Relaxed crystal structures

Sr4Se3S (R-3m), relaxed in r2SCAN:
{"group": "R-3m", "cell": {"a": 4.394, "c": 43.08}, "sites": [["Sr", "6c", 0, 0, 0.127], ["Sr", "6c", 0, 0, 0.3757], ["Se", "3a", 0, 0, 0], ["Se", "6c", 0, 0, 0.2487], ["S", "3b", 0, 0, 0.5]]}

Zn4O3S (R3m), relaxed in r2SCAN:
{"group": "R3m", "cell": {"a": 3.365, "c": 33.077}, "sites": [["Zn", "3a", 0, 0, 0], ["Zn", "3a", 0, 0, 0.2559], ["Zn", "3a", 0, 0, 0.5125], ["Zn", "3a", 0, 0, 0.7694], ["O", "3a", 0, 0, 0.3156], ["O", "3a", 0, 0, 0.572], ["O", "3a", 0, 0, 0.8286], ["S", "3a", 0, 0, 0.07]]}

Ge4Te3S (P2/c), relaxed in r2SCAN:
{"group": "P2/c", "cell": {"a": 7.161, "b": 8.807, "c": 7.204, "beta": 110.94}, "sites": [["Ge", "4g", 0.2459, 0.1525, 0.4955], ["Ge", "4g", 0.2771, 0.3346, 0.0234], ["Te", "2e", 0, 0.3638, 0.25], ["Te", "2e", 0, 0.8779, 0.25], ["Te", "2f", 0.5, 0.6228, 0.25], ["S", "2f", 0.5, 0.1593, 0.25]]}

Ge4Te3S (R3m), relaxed in r2SCAN:
{"group": "R3m", "cell": {"a": 4.088, "c": 43.655}, "sites": [["Ge", "3a", 0, 0, 0], ["Ge", "3a", 0, 0, 0.7395], ["Ge", "3a", 0, 0, 0.4936], ["Ge", "3a", 0, 0, 0.2472], ["Te", "3a", 0, 0, 0.107], ["Te", "3a", 0, 0, 0.8609], ["Te", "3a", 0, 0, 0.6145], ["S", "3a", 0, 0, 0.3578]]}
